Relaxed surfaces of Ti5SO13 (P-1)

Miller indices refer to the conventional cell with roughly a = 16.4 Å, b = 5.5 Å, c = 4.9 Å, alpha = 89.3°, beta = 91.0°, gamma = 85.0°. A slab's termination, or an adsorbate's site, needn't be the most stable one. Unless it was free, the lattice is the bulk crystal's, which may come from another functional.

A (100) slab (26 O, 2 S and 10 Ti atoms), relaxed in r2SCAN:
38
Lattice="4.9185 0 0 0.0726 5.5196 0 0 0 30.1689" pbc="T T F"
O 1.181 3.609 7.352
S 1.255 3.501 8.754
O 0.608 2.258 9.306
O 2.658 3.49 9.296
O 0.505 4.655 9.452
O 2.817 0.539 9.614
Ti 3.64 4.669 10.546
Ti 1.351 0.931 10.557
O 4.531 0.605 11.536
O 2.109 4.826 11.629
O 2.113 2.071 11.772
O 4.554 3.372 11.797
Ti 3.761 1.798 12.782
Ti 1.2 3.666 12.853
O 0.438 2.074 13.847
O 2.896 3.391 13.864
O 2.88 0.646 14.047
O 0.446 4.845 14.046
Ti 3.704 4.566 15.034
Ti 1.287 0.953 15.135
O 4.545 0.674 16.123
O 2.112 4.873 16.122
O 2.095 2.129 16.305
O 4.553 3.446 16.322
Ti 3.791 1.853 17.316
Ti 1.23 3.722 17.387
O 0.437 2.148 18.372
O 2.878 3.449 18.397
O 2.882 0.694 18.54
O 0.46 4.915 18.633
Ti 1.351 0.851 19.623
Ti 3.64 4.589 19.612
O 2.174 4.98 20.554
O 4.486 0.864 20.717
O 2.333 2.03 20.873
O 4.383 3.262 20.863
S 3.736 2.019 21.415
O 3.81 1.911 22.817
